Relaxed structures: R-3m RbTbSe2(0001) on I-42d ZnSnAs2(110)

10 cells of RbTbSe2(0001) on 3 of ZnSnAs2(110), with [1-100] along [1-11]; the film is strained by −1.8% and −3.8% in the plane and +1.9% along its normal. The learned potential PET-MAD placed the film on the substrate, for up to three pairs of terminations. DFT then relaxed up to 6 Å on each side of the interface, with the rest of the substrate held and the rest of the film rigid, and the same atoms of each slab alone.

The interface (66 As, 30 Rb, 60 Se, 33 Sn, 30 Tb and 33 Zn atoms), relaxed in r2SCAN+rVV10:
252
Lattice="7.1687 0 0 -0.0125 20.2717 0 0 0 61.44" pbc="T T F"
As 2.604 0.788 6.894
As 4.857 4.075 6.95
As 0.21 7.546 6.894
As 2.463 10.832 6.95
As 4.985 14.303 6.894
As 0.07 17.589 6.95
Zn 2.673 3.09 7.613
Sn 5.15 6.585 7.578
Zn 0.28 9.847 7.613
Sn 2.756 13.342 7.578
Zn 5.054 16.604 7.613
Sn 0.362 20.1 7.578
Zn 3.506 0.043 9.076
As 1.245 4.325 9.129
Zn 1.112 6.801 9.076
As 6.02 11.082 9.129
Zn 5.887 13.558 9.076
As 3.626 17.839 9.129
Sn 5.985 3.35 9.202
Sn 3.591 10.108 9.202
Sn 1.197 16.865 9.202
As 5.871 0.737 9.335
As 3.478 7.494 9.335
As 1.084 14.252 9.335
As 2.344 0.762 11.164
As 7.119 7.519 11.164
As 4.726 14.277 11.164
Sn 2.394 3.385 11.286
Zn 4.784 6.745 11.304
Sn 0.001 10.142 11.286
Zn 2.39 13.503 11.304
Sn 4.776 16.9 11.286
Zn -0.004 20.26 11.304
As 4.849 4.293 11.392
As 2.456 11.051 11.392
As 0.062 17.808 11.392
Sn 3.584 0 13.349
As 6.029 0.924 13.252
Zn 5.972 3.379 13.349
Sn 1.191 6.757 13.349
As 3.636 7.681 13.252
Zn 3.578 10.136 13.349
Sn 5.966 13.514 13.349
As 1.242 14.439 13.252
Zn 1.184 16.893 13.349
As 1.136 4.144 13.447
As 5.911 10.901 13.447
As 3.517 17.658 13.447
As 4.72 4.144 15.32
As 2.327 10.901 15.32
As 7.102 17.658 15.32
Sn 0 0 15.418
Zn 2.388 3.379 15.418
Sn 4.775 6.757 15.418
Zn -0.006 10.136 15.418
Sn 2.381 13.514 15.418
Zn 4.769 16.893 15.418
As 2.445 0.924 15.515
As 0.051 7.681 15.515
As 4.826 14.439 15.515
As 1.248 4.303 17.389
As 6.023 11.06 17.389
As 3.63 17.817 17.389
Zn 3.584 0 17.486
Sn 5.972 3.379 17.486
Zn 1.191 6.757 17.486
Sn 3.578 10.136 17.486
Zn 5.966 13.514 17.486
Sn 1.184 16.893 17.486
As 5.917 0.765 17.584
As 3.523 7.522 17.584
As 1.13 14.28 17.584
As 2.333 0.765 19.457
As 7.108 7.522 19.457
As 4.714 14.28 19.457
Zn 0 0 19.555
Sn 2.388 3.379 19.555
Zn 4.775 6.757 19.555
Sn -0.006 10.136 19.555
Zn 2.381 13.514 19.555
Sn 4.769 16.893 19.555
As 4.833 4.303 19.652
As 2.439 11.06 19.652
As 0.045 17.817 19.652
As 6.029 0.924 21.526
As 3.636 7.681 21.526
As 1.242 14.439 21.526
Sn 3.584 0 21.623
Zn 5.972 3.379 21.623
Sn 1.191 6.757 21.623
Zn 3.578 10.136 21.623
Sn 5.966 13.514 21.623
Zn 1.184 16.893 21.623
As 1.136 4.144 21.721
As 5.911 10.901 21.721
As 3.517 17.658 21.721
As 4.745 4.165 23.587
As 2.342 10.872 23.607
Zn 4.793 16.86 23.647
As 7.124 17.634 23.593
Zn 2.422 3.381 23.662
Sn 4.757 6.789 23.701
Zn 0.002 10.146 23.686
Sn 2.383 13.48 23.679
Sn -0.01 20.249 23.656
As 2.447 0.917 23.793
As 0.05 7.685 23.792
As 4.84 14.416 23.817
As 1.273 4.393 25.63
As 3.645 17.85 25.626
Sn 6.025 3.387 25.734
As 6.037 11.059 25.654
Sn 1.242 16.82 25.732
Zn 3.529 0.041 25.829
As 5.891 0.774 25.794
Sn 3.58 10.161 25.826
Zn 1.095 6.901 25.873
As 3.483 7.533 25.864
Zn 5.911 13.499 25.871
As 1.148 14.213 25.886
Zn 0.399 20.122 27.213
Sn 2.709 3.087 27.321
Zn 5.15 6.582 27.342
Zn 2.828 13.243 27.393
Sn 5.052 16.567 27.373
Sn 7.086 10.085 27.874
As 0.129 17.778 27.904
As 2.535 0.657 28.018
As 4.954 4.196 27.989
As 0.098 7.436 27.994
As 2.495 10.921 28.067
As 4.956 14.16 28.119
Rb 0.566 4.542 30.799
Rb 0.636 12.52 30.869
Rb 0.76 0.318 30.966
Rb 1.103 8.566 31.005
Rb 0.904 16.472 30.993
Se 3.183 4.439 33.123
Se 3.213 0.348 33.169
Se 6.772 2.404 33.16
Se 6.8 6.488 33.206
Se 6.793 10.493 33.227
Se 3.184 12.521 33.17
Se 6.769 14.543 33.226
Se 3.23 16.574 33.218
Se 6.779 18.574 33.207
Se 3.276 8.48 33.275
Tb 2.006 2.4 34.733
Tb 5.553 4.43 34.73
Tb 5.566 0.366 34.753
Tb 2.017 6.437 34.789
Tb 5.6 8.474 34.829
Tb 2.013 10.507 34.81
Tb 5.548 12.517 34.775
Tb 2.003 14.543 34.794
Tb 5.567 16.574 34.807
Tb 2.004 18.609 34.791
Se 0.784 0.379 36.395
Se 4.372 2.4 36.384
Se 0.772 4.405 36.394
Se 4.386 6.423 36.431
Se 0.81 8.466 36.449
Se 4.381 10.508 36.448
Se 0.77 12.527 36.429
Se 4.368 14.542 36.434
Se 0.788 16.579 36.434
Se 4.375 18.62 36.426
Rb 3.156 0.362 38.827
Rb 6.739 2.389 38.827
Rb 3.154 4.416 38.827
Rb 6.737 6.443 38.827
Rb 3.151 8.47 38.827
Rb 6.734 10.497 38.827
Rb 3.149 12.525 38.827
Rb 6.732 14.552 38.827
Rb 3.146 16.579 38.827
Rb 6.729 18.606 38.827
Se 5.551 0.362 41.237
Se 1.965 2.389 41.237
Se 5.548 4.416 41.237
Se 1.963 6.443 41.237
Se 5.546 8.47 41.237
Se 1.96 10.497 41.237
Se 5.543 12.525 41.237
Se 1.958 14.552 41.237
Se 5.541 16.579 41.237
Se 1.955 18.606 41.237
Tb 0.766 0.362 42.854
Tb 4.349 2.389 42.854
Tb 0.764 4.416 42.854
Tb 4.347 6.443 42.854
Tb 0.761 8.47 42.854
Tb 4.344 10.498 42.854
Tb 0.759 12.525 42.854
Tb 4.342 14.552 42.854
Tb 0.756 16.579 42.854
Tb 4.339 18.606 42.854
Se 3.152 0.361 44.47
Se 6.735 2.389 44.47
Se 3.15 4.416 44.47
Se 6.733 6.443 44.47
Se 3.147 8.47 44.47
Se 6.73 10.497 44.47
Se 3.145 12.524 44.47
Se 6.728 14.552 44.47
Se 3.142 16.579 44.47
Se 6.725 18.606 44.47
Rb 5.546 0.362 46.88
Rb 1.96 2.389 46.88
Rb 5.543 4.416 46.88
Rb 1.958 6.443 46.88
Rb 5.541 8.47 46.88
Rb 1.955 10.497 46.88
Rb 5.538 12.525 46.88
Rb 1.953 14.552 46.88
Rb 5.536 16.579 46.88
Rb 1.95 18.606 46.88
Se 0.772 0.362 49.291
Se 4.355 2.389 49.291
Se 0.769 4.416 49.291
Se 4.352 6.443 49.291
Se 0.767 8.47 49.291
Se 4.35 10.497 49.291
Se 0.764 12.525 49.291
Se 4.347 14.552 49.291
Se 0.762 16.579 49.291
Se 4.345 18.606 49.291
Tb 3.166 0.358 50.904
Tb 6.716 2.387 50.901
Tb 3.164 4.413 50.904
Tb 6.713 6.441 50.901
Tb 3.161 8.467 50.904
Tb 6.711 10.495 50.901
Tb 3.159 12.521 50.904
Tb 6.708 14.55 50.901
Tb 3.156 16.576 50.904
Tb 6.706 18.604 50.901
Se 5.509 0.361 52.504
Se 1.957 2.387 52.499
Se 5.506 4.416 52.504
Se 1.955 6.441 52.499
Se 5.504 8.47 52.504
Se 1.952 10.496 52.499
Se 5.501 12.524 52.504
Se 1.95 14.55 52.499
Se 5.499 16.579 52.504
Se 1.947 18.605 52.499
Rb 0.719 0.357 54.639
Rb 0.717 4.412 54.639
Rb 0.714 8.466 54.639
Rb 0.712 12.52 54.639
Rb 0.709 16.575 54.639

The strained slab of R-3m RbTbSe2(0001) alone (30 Rb, 60 Se and 30 Tb atoms), relaxed in r2SCAN+rVV10:
120
Lattice="7.1687 0 0 -0.0125 20.2717 0 0 0 38.4" pbc="T T F"
Rb 0.85 0.357 7.471
Rb 0.848 4.413 7.471
Rb 0.845 8.47 7.472
Rb 0.844 12.517 7.472
Rb 0.842 16.578 7.471
Se 3.234 0.358 9.533
Se 6.773 2.385 9.539
Se 3.231 4.413 9.533
Se 6.77 6.44 9.539
Se 3.229 8.468 9.534
Se 6.767 10.494 9.542
Se 3.227 12.521 9.534
Se 6.766 14.548 9.539
Se 3.224 16.576 9.534
Se 6.762 18.602 9.541
Tb 5.567 0.358 11.153
Tb 2.022 2.385 11.152
Tb 5.564 4.412 11.152
Tb 2.019 6.44 11.152
Tb 5.561 8.466 11.154
Tb 2.017 10.494 11.153
Tb 5.559 12.521 11.153
Tb 2.015 14.548 11.151
Tb 5.557 16.575 11.153
Tb 2.012 18.603 11.152
Se 0.789 0.358 12.756
Se 4.384 2.385 12.769
Se 0.786 4.413 12.755
Se 4.381 6.439 12.769
Se 0.784 8.466 12.757
Se 4.379 10.494 12.769
Se 0.782 12.522 12.756
Se 4.376 14.548 12.769
Se 0.779 16.575 12.755
Se 4.374 18.602 12.769
Rb 3.16 0.358 15.163
Rb 6.743 2.386 15.163
Rb 3.157 4.413 15.163
Rb 6.74 6.44 15.163
Rb 3.155 8.467 15.163
Rb 6.738 10.494 15.163
Rb 3.152 12.521 15.163
Rb 6.735 14.549 15.163
Rb 3.15 16.576 15.163
Rb 6.733 18.603 15.163
Se 5.554 0.359 17.573
Se 1.968 2.386 17.573
Se 5.552 4.413 17.573
Se 1.966 6.44 17.573
Se 5.549 8.467 17.573
Se 1.964 10.494 17.573
Se 5.547 12.522 17.573
Se 1.961 14.549 17.573
Se 5.544 16.576 17.573
Se 1.958 18.603 17.573
Tb 0.769 0.359 19.19
Tb 4.353 2.386 19.19
Tb 0.767 4.413 19.19
Tb 4.35 6.44 19.19
Tb 0.764 8.467 19.19
Tb 4.348 10.495 19.19
Tb 0.762 12.522 19.19
Tb 4.345 14.549 19.19
Tb 0.759 16.576 19.19
Tb 4.343 18.603 19.19
Se 3.155 0.358 20.807
Se 6.739 2.385 20.807
Se 3.153 4.413 20.807
Se 6.736 6.44 20.807
Se 3.151 8.467 20.807
Se 6.734 10.494 20.807
Se 3.148 12.521 20.807
Se 6.731 14.548 20.807
Se 3.145 16.576 20.807
Se 6.729 18.603 20.807
Rb 5.549 0.358 23.217
Rb 1.964 2.386 23.217
Rb 5.547 4.413 23.217
Rb 1.961 6.44 23.217
Rb 5.544 8.467 23.217
Rb 1.959 10.494 23.217
Rb 5.542 12.521 23.217
Rb 1.956 14.549 23.217
Rb 5.539 16.576 23.217
Rb 1.954 18.603 23.217
Se 0.775 0.359 25.627
Se 4.358 2.386 25.627
Se 0.772 4.413 25.627
Se 4.356 6.44 25.627
Se 0.77 8.467 25.627
Se 4.353 10.494 25.627
Se 0.767 12.522 25.627
Se 4.351 14.549 25.627
Se 0.765 16.576 25.627
Se 4.348 18.603 25.627
Tb 3.17 0.355 27.241
Tb 6.719 2.384 27.238
Tb 3.167 4.41 27.241
Tb 6.717 6.438 27.238
Tb 3.165 8.464 27.241
Tb 6.714 10.492 27.238
Tb 3.162 12.518 27.241
Tb 6.712 14.547 27.238
Tb 3.16 16.573 27.241
Tb 6.709 18.601 27.238
Se 5.512 0.358 28.84
Se 1.96 2.384 28.836
Se 5.51 4.412 28.84
Se 1.958 6.438 28.836
Se 5.507 8.467 28.84
Se 1.955 10.493 28.836
Se 5.505 12.521 28.84
Se 1.953 14.547 28.836
Se 5.502 16.576 28.84
Se 1.95 18.601 28.836
Rb 0.723 0.354 30.976
Rb 0.72 4.409 30.976
Rb 0.718 8.463 30.976
Rb 0.715 12.517 30.976
Rb 0.713 16.572 30.976
